Relaxed structures from a DFT study of the reaction O-Hf(NEtMe)3* + N2H4 → O-Hf(NEtMe)2(NHNH2)* + HNEtMe (co-reactant's ligand exchange; following O-H* + Hf(NEtMe)4 → O-Hf(NEtMe)3* + HNEtMe; the grafted Hf is bonded to one O and one OH of the surface) on α-cristobalite SiO2(101) with 4.9 single silanols per nm²

They can include metastable forms and reference structures, such as a clean host or a free molecule. Learned potentials proposed many of the starting structures, and made any amorphous part.

A slab (C6H34HfN4O64Si32), relaxed in r2SCAN+rVV10 with the first 40 atoms held:
141
Lattice="12.8567 0 0 -2.0524 12.6918 0 0 0 27.5" pbc="T T F"
H 7.08 2.814 6
H 3.353 5.987 6
H -0.375 9.16 6
H 8.755 12.333 6
H 1.73 0.184 6.474
H 10.859 3.357 6.474
H 7.132 6.53 6.474
H 3.405 9.703 6.474
O 5.86 1.102 7.332
O 2.133 4.275 7.332
O 11.262 7.448 7.332
O 7.535 10.621 7.332
Si 6.589 2.542 7.355
Si 2.862 5.715 7.355
Si -0.866 8.888 7.355
Si 8.264 12.061 7.355
Si 2.254 0.295 7.843
O 9.267 0.518 7.773
Si 11.383 3.467 7.843
O 5.539 3.691 7.773
Si 7.656 6.64 7.843
O 1.812 6.864 7.773
Si 3.929 9.813 7.843
O 10.941 10.037 7.773
O 0 2.816 7.898
O 9.129 5.989 7.898
O 5.402 9.162 7.898
O 1.675 12.335 7.898
Si 5.232 0.017 8.345
O 2.383 1.84 8.29
Si 1.505 3.19 8.345
O 11.512 5.013 8.29
Si 10.634 6.363 8.345
O 7.785 8.186 8.29
Si 6.907 9.536 8.345
O 4.058 11.358 8.29
O 7.806 2.577 8.414
O 4.078 5.75 8.414
O 0.351 8.923 8.414
O 9.481 12.096 8.414
Si 5.383 4.896 8.846
Si 1.65 8.063 8.845
Si 9.105 1.716 8.853
O 10.407 2.675 8.865
O 6.682 5.853 8.862
O 2.95 9.02 8.864
Si 10.778 11.238 8.852
O -0.776 12.193 8.864
O 5.23 0.648 9.823
O 1.542 3.811 9.838
O 10.664 7.005 9.824
O 6.889 10.22 9.812
O 8.916 1.132 10.348
O 1.46 7.429 10.319
O 10.57 10.661 10.348
O 5.231 4.334 10.352
O 9.254 5.308 11.242
O 5.425 8.608 11.22
Si 4.554 0.421 11.266
O 0.138 2.128 11.275
Si 0.901 3.556 11.293
Si 10.008 6.743 11.267
Si 6.225 10.031 11.273
O 1.661 11.73 11.276
O 3.602 1.69 11.586
O -0.134 4.754 11.631
O 8.969 7.926 11.614
O 5.264 11.236 11.712
Si 1.954 7.675 11.838
Si 9.425 1.304 11.874
Si 5.711 4.591 11.874
Si 11.074 10.82 11.879
O 10.909 0.712 12.08
O 3.428 7.069 12.102
O 2.081 9.249 12.139
O -0.326 10.165 12.077
O 7.166 3.955 12.179
O 5.839 6.169 12.213
O 9.521 2.874 12.264
Si 4.957 7.521 12.324
O -1.634 12.379 12.292
O 5.712 0.421 12.379
Si 12.448 1.07 12.379
O 2.041 3.59 12.445
Si 8.734 4.275 12.38
O 11.174 6.764 12.39
O 7.426 9.95 12.364
Si 1.211 10.599 12.357
Si -0.356 5.909 12.745
Si 8.725 9.075 12.732
Si 3.413 2.786 12.768
O 4.656 3.829 12.828
O 0.914 6.907 12.816
O 10.016 10.046 12.832
O 8.429 0.513 12.864
Si 4.975 12.347 12.952
O 5.151 8.215 13.8
O 1.472 11.117 13.844
O -0.24 1.731 13.864
O 8.984 4.938 13.852
H 4.748 10.262 13.911
H 9.907 4.95 14.147
H 6.062 8.214 14.13
O 4.59 11.197 14.131
H 6.697 1.848 14.215
O 3.232 2.091 14.214
O -0.7 5.221 14.186
O 8.346 8.369 14.157
H 0.63 1.627 14.269
H 8.734 7.506 14.333
H -0.279 4.376 14.372
N 6.718 0.909 14.612
H 4.002 1.584 14.569
H 1.634 8.456 14.961
H 2.12 0.23 15.248
H 7.541 0.856 15.211
H -0.968 10.677 15.333
N 5.512 0.66 15.364
Hf 2.604 11.402 15.431
H 10.695 11.937 15.661
C 1.573 8.337 16.046
C -1.263 11.449 16.047
H 5.468 1.3 16.15
H 1.189 7.335 16.239
C -0.135 12.462 16.219
H 3.637 7.784 16.298
H 0.845 9.058 16.429
H 5.51 9.323 16.515
N 3.46 9.864 16.452
C 2.933 8.535 16.691
N 1.111 11.88 16.722
H 5.177 11.034 16.801
H 1.595 0.585 16.887
C 4.798 10.022 16.981
H -1.527 10.965 16.989
H 2.859 8.353 17.776
H 4.828 9.848 18.066
C 1.048 11.578 18.138
H 0.237 10.878 18.38
H 1.984 11.122 18.467
H 0.881 12.486 18.736

A slab (C6H34HfN4O64Si32), relaxed in r2SCAN+rVV10 with the first 40 atoms held:
141
Lattice="12.8567 0 0 -2.0524 12.6918 0 0 0 27.5" pbc="T T F"
H 7.08 2.814 6
H 3.353 5.987 6
H -0.375 9.16 6
H 8.755 12.333 6
H 1.73 0.184 6.474
H 10.859 3.357 6.474
H 7.132 6.53 6.474
H 3.405 9.703 6.474
O 5.86 1.102 7.332
O 2.133 4.275 7.332
O 11.262 7.448 7.332
O 7.535 10.621 7.332
Si 6.589 2.542 7.355
Si 2.862 5.715 7.355
Si -0.866 8.888 7.355
Si 8.264 12.061 7.355
Si 2.254 0.295 7.843
O 9.267 0.518 7.773
Si 11.383 3.467 7.843
O 5.539 3.691 7.773
Si 7.656 6.64 7.843
O 1.812 6.864 7.773
Si 3.929 9.813 7.843
O 10.941 10.037 7.773
O 0 2.816 7.898
O 9.129 5.989 7.898
O 5.402 9.162 7.898
O 1.675 12.335 7.898
Si 5.232 0.017 8.345
O 2.383 1.84 8.29
Si 1.505 3.19 8.345
O 11.512 5.013 8.29
Si 10.634 6.363 8.345
O 7.785 8.186 8.29
Si 6.907 9.536 8.345
O 4.058 11.358 8.29
O 7.806 2.577 8.414
O 4.078 5.75 8.414
O 0.351 8.923 8.414
O 9.481 12.096 8.414
Si 1.65 8.062 8.849
Si 9.107 1.72 8.853
O 10.407 2.677 8.864
Si 5.379 4.893 8.851
O 6.68 5.85 8.862
O 2.951 9.021 8.863
Si 10.78 11.237 8.853
O -0.776 12.194 8.863
O 5.226 0.67 9.82
O 1.518 3.83 9.824
O 10.658 7.011 9.821
O 6.911 10.188 9.824
O 1.469 7.441 10.328
O 10.583 10.661 10.349
O 8.937 1.151 10.36
O 5.204 4.32 10.351
O 9.189 5.358 11.231
O 5.445 8.545 11.243
Si 4.537 0.461 11.264
O 0.072 2.18 11.268
Si 0.854 3.601 11.271
Si 9.979 6.773 11.258
Si 6.248 9.948 11.27
O 1.7 11.741 11.256
O 3.555 1.689 11.613
O -0.171 4.811 11.592
O 8.958 7.98 11.585
O 5.238 11.16 11.634
Si 9.411 1.38 11.894
Si 5.672 4.552 11.884
Si 1.934 7.698 11.858
Si 11.073 10.862 11.883
O 3.402 7.089 12.148
O 2.061 9.273 12.149
O -0.32 10.239 12.115
O 10.871 0.767 12.182
O 7.139 3.936 12.158
O 5.799 6.124 12.233
O 9.518 2.946 12.262
O -1.67 12.43 12.256
O 5.736 0.492 12.363
Si 12.431 1.125 12.401
O 2.007 3.647 12.4
Si 8.686 4.324 12.379
O 11.132 6.792 12.393
Si 4.945 7.486 12.373
O 7.413 9.965 12.392
Si 1.23 10.645 12.371
Si -0.393 5.938 12.737
Si 8.736 9.097 12.739
Si 4.999 12.331 12.716
O 8.335 0.61 12.839
Si 3.334 2.798 12.79
O 4.622 3.788 12.841
O 0.873 6.94 12.82
O 10.008 10.087 12.829
O 8.925 5.017 13.836
O 5.179 8.16 13.841
O 1.547 11.222 13.819
O -0.174 1.779 13.872
H 0.743 1.77 14.186
O 3.027 2.133 14.215
H 9.83 4.97 14.175
O -0.735 5.226 14.163
H 6.089 8.134 14.166
O 8.382 8.368 14.154
O 4.634 11.671 14.187
H 8.751 7.491 14.307
H -0.299 4.39 14.36
H 4.985 10.799 14.411
H 5.986 2.215 14.453
H 3.761 1.691 14.782
H 2.559 8.577 14.76
H -1.016 10.489 15.126
H 1.954 0.117 15.269
H 6.924 1.18 15.287
N 6.126 1.801 15.371
H 10.577 11.701 15.379
Hf 2.493 11.657 15.507
N 4.952 1.026 15.715
C 2.305 8.413 15.81
C -1.413 11.218 15.836
H 2.14 7.343 15.944
H 1.363 8.926 16.025
C -0.347 12.253 16.18
H 4.346 8.351 16.477
N 3.658 10.332 16.524
H 4.615 1.408 16.595
C 3.427 8.911 16.704
H 11.097 10.681 16.72
N 0.886 11.685 16.723
H 1.297 0.3 16.888
H 5.736 10.301 16.963
H 4.957 11.884 17.114
C 4.808 10.81 17.268
H 3.188 8.7 17.76
H 0.032 10.284 18.075
C 0.726 11.135 18.053
H 4.692 10.648 18.35
H 1.688 10.787 18.43
H 0.337 11.89 18.751

A slab (C6H34HfN4O64Si32), relaxed in r2SCAN+rVV10 with the first 40 atoms held:
141
Lattice="12.8567 0 0 -2.0524 12.6918 0 0 0 27.5" pbc="T T F"
H 7.08 2.814 6
H 3.353 5.987 6
H -0.375 9.16 6
H 8.755 12.333 6
H 1.73 0.184 6.474
H 10.859 3.357 6.474
H 7.132 6.53 6.474
H 3.405 9.703 6.474
O 5.86 1.102 7.332
O 2.133 4.275 7.332
O 11.262 7.448 7.332
O 7.535 10.621 7.332
Si 6.589 2.542 7.355
Si 2.862 5.715 7.355
Si -0.866 8.888 7.355
Si 8.264 12.061 7.355
Si 2.254 0.294 7.843
O 9.266 0.518 7.774
Si 11.383 3.467 7.843
O 5.539 3.691 7.774
Si 7.656 6.64 7.843
O 1.812 6.864 7.774
Si 3.929 9.813 7.843
O 10.942 10.037 7.774
O 0 2.816 7.898
O 9.129 5.989 7.898
O 5.402 9.162 7.898
O 1.675 12.335 7.898
Si 5.232 0.017 8.345
O 2.383 1.84 8.29
Si 1.505 3.19 8.345
O 11.512 5.013 8.29
Si 10.634 6.363 8.345
O 7.785 8.186 8.29
Si 6.907 9.536 8.345
O 4.058 11.358 8.29
O 7.806 2.577 8.414
O 4.078 5.75 8.414
O 0.351 8.923 8.414
O 9.48 12.096 8.414
Si 5.383 4.896 8.846
Si 1.65 8.063 8.846
Si 9.105 1.716 8.854
O 10.407 2.674 8.865
O 6.682 5.853 8.862
O 2.95 9.02 8.865
Si 10.778 11.238 8.853
O -0.776 12.192 8.865
O 5.232 0.649 9.823
O 1.544 3.811 9.838
O 10.662 7.006 9.823
O 6.89 10.221 9.812
O 8.916 1.131 10.348
O 1.457 7.435 10.322
O 10.566 10.662 10.347
O 5.232 4.335 10.353
O 9.258 5.305 11.242
O 5.433 8.602 11.22
Si 4.559 0.416 11.266
O 0.141 2.123 11.272
Si 0.903 3.552 11.293
Si 10.01 6.741 11.268
Si 6.229 10.028 11.274
O 1.673 11.72 11.273
O 3.601 1.681 11.589
O -0.133 4.748 11.631
O 8.97 7.922 11.619
O 5.264 11.229 11.715
Si 1.954 7.672 11.842
Si 9.426 1.3 11.874
Si 5.714 4.588 11.876
Si 11.077 10.818 11.877
O 10.912 0.71 12.079
O 3.43 7.065 12.095
O -0.323 10.162 12.064
O 7.169 3.954 12.18
O 5.839 6.165 12.22
O 2.081 9.243 12.158
O 9.522 2.87 12.264
Si 4.958 7.519 12.324
O -1.632 12.376 12.292
O 5.716 0.419 12.379
Si 12.451 1.067 12.377
O 2.044 3.585 12.444
Si 8.737 4.272 12.382
O 11.18 6.763 12.387
O 7.432 9.951 12.362
Si 1.211 10.596 12.357
Si -0.356 5.903 12.745
Si 8.729 9.074 12.735
Si 3.416 2.781 12.768
O 4.66 3.821 12.827
O 0.918 6.895 12.818
O 10.022 10.042 12.832
O 8.432 0.507 12.863
Si 4.977 12.341 12.952
O 5.142 8.217 13.799
O 1.46 11.126 13.842
O -0.237 1.73 13.862
O 8.991 4.933 13.853
H 4.737 10.255 13.909
H 9.914 4.948 14.145
H 6.05 8.216 14.138
O 4.582 11.191 14.131
H 6.708 1.843 14.222
O 3.233 2.088 14.216
O -0.71 5.214 14.184
O 8.346 8.377 14.162
H 0.633 1.628 14.266
H -0.294 4.365 14.371
H 8.744 7.521 14.353
N 6.724 0.902 14.615
H 4.004 1.582 14.571
H 1.596 8.479 14.953
H 7.545 0.844 15.215
H 2.123 0.233 15.26
N 5.517 0.654 15.364
H -0.997 10.695 15.374
Hf 2.602 11.399 15.426
H 10.69 11.978 15.707
C 1.536 8.351 16.037
C -1.272 11.477 16.085
H 5.472 1.293 16.151
H 1.143 7.35 16.22
C -0.126 12.474 16.237
H 3.592 7.767 16.286
H 0.817 9.075 16.429
N 3.448 9.849 16.438
H 5.488 9.274 16.519
C 2.9 8.529 16.679
N 1.117 11.878 16.728
H 5.181 10.992 16.798
H 1.624 0.606 16.904
C 4.784 9.987 16.977
H -1.532 11.003 17.034
H 2.825 8.348 17.765
H 4.803 9.815 18.063
C 1.064 11.573 18.144
H 0.255 10.872 18.391
H 2.001 11.118 18.467
H 0.899 12.481 18.744

A slab (C6H34HfN4O64Si32), relaxed in r2SCAN+rVV10 with the first 40 atoms held:
141
Lattice="12.8567 0 0 -2.0524 12.6918 0 0 0 27.5" pbc="T T F"
H 7.08 2.814 6
H 3.353 5.987 6
H -0.375 9.16 6
H 8.755 12.333 6
H 1.73 0.184 6.474
H 10.859 3.357 6.474
H 7.132 6.53 6.474
H 3.405 9.703 6.474
O 5.86 1.102 7.332
O 2.133 4.275 7.332
O 11.262 7.448 7.332
O 7.535 10.621 7.332
Si 6.589 2.542 7.355
Si 2.862 5.715 7.355
Si -0.866 8.888 7.355
Si 8.264 12.061 7.355
Si 2.254 0.295 7.843
O 9.267 0.518 7.773
Si 11.383 3.467 7.843
O 5.539 3.691 7.773
Si 7.656 6.64 7.843
O 1.812 6.864 7.773
Si 3.929 9.813 7.843
O 10.941 10.037 7.773
O 0 2.816 7.898
O 9.129 5.989 7.898
O 5.402 9.162 7.898
O 1.675 12.335 7.898
Si 5.232 0.017 8.345
O 2.383 1.84 8.29
Si 1.505 3.19 8.345
O 11.512 5.013 8.29
Si 10.634 6.363 8.345
O 7.785 8.186 8.29
Si 6.907 9.536 8.345
O 4.058 11.358 8.29
O 7.806 2.577 8.414
O 4.078 5.75 8.414
O 0.351 8.923 8.414
O 9.481 12.096 8.414
Si 9.105 1.72 8.849
Si 10.772 11.237 8.849
O 10.406 2.676 8.863
Si 5.379 4.893 8.853
O 6.681 5.849 8.863
Si 1.65 8.069 8.863
O 2.958 9.017 8.862
O -0.774 12.185 8.866
O 5.288 0.619 9.841
O 1.532 3.803 9.834
O 10.663 6.996 9.829
O 6.945 10.175 9.822
O 8.899 1.149 10.344
O 10.494 10.665 10.331
O 5.2 4.33 10.357
O 1.46 7.563 10.39
O 9.192 5.325 11.227
O 5.462 8.51 11.216
Si 6.258 9.922 11.249
O 1.721 11.669 11.226
Si 4.584 0.379 11.272
O 0.04 2.154 11.258
Si 0.87 3.545 11.281
Si 9.988 6.736 11.264
O 3.61 1.631 11.556
O -0.127 4.782 11.595
O 8.964 7.938 11.602
O 5.243 11.133 11.572
Si 9.381 1.352 11.875
Si 5.643 4.541 11.899
Si 1.891 7.77 11.943
Si 11.01 10.848 11.852
O -0.384 10.193 11.975
O 10.84 0.717 12.105
O 7.121 3.947 12.176
O 3.372 7.175 12.193
O 9.5 2.916 12.265
O 5.734 6.11 12.286
O -1.706 12.4 12.268
O 5.713 0.336 12.447
Si 12.388 1.104 12.395
O 2.023 3.542 12.411
Si 8.678 4.298 12.376
O 11.134 6.729 12.407
Si 4.931 7.505 12.378
O 1.968 9.318 12.409
O 7.403 9.922 12.391
Si 1.102 10.695 12.378
Si -0.381 5.885 12.749
Si 8.725 9.061 12.743
O 8.301 0.603 12.821
Si 3.361 2.692 12.768
O 4.602 3.749 12.839
O 9.989 10.06 12.839
Si 5.038 12.225 12.75
O 0.854 6.922 12.858
O -0.226 1.765 13.845
O 8.929 4.986 13.84
O 5.2 8.224 13.826
O 1.103 11.493 13.766
O 3.218 1.911 14.144
H 9.851 4.966 14.138
H 6.124 8.213 14.118
H 4.969 10.495 14.134
H -0.378 4.215 14.233
O -0.705 5.121 14.156
O 8.376 8.326 14.16
O 4.938 11.459 14.184
H 8.702 7.424 14.267
H 0.41 1.256 14.462
H 5.854 1.862 14.497
H -1.538 11.255 15.107
Hf 3.217 0.16 15.196
C 6.04 1.804 15.568
H 10.049 12.37 15.583
N 1.197 0.435 15.693
H 2.826 10.539 15.731
H 6.635 0.914 15.773
C -1.799 12.015 15.85
H 6.607 2.689 15.861
H 4.226 2.547 16.025
N 2.701 11.467 16.126
N 4.744 1.707 16.276
H 1.611 2.369 16.398
H -0.055 1.858 16.641
H 3.552 11.774 16.586
C 0.987 1.507 16.662
N 1.485 11.655 16.852
H 10.3 10.531 17.21
C 11.001 11.369 17.228
H -0.876 10.989 17.518
H 1.219 1.218 17.696
C 4.885 1.671 17.746
H 1.456 11.171 17.738
H 5.464 0.779 18.001
H 10.656 12.069 17.992
H 6.568 3.027 18.053
H 4.984 3.813 18.054
H 3.887 1.519 18.161
C 5.526 2.911 18.35
H 5.498 2.85 19.438
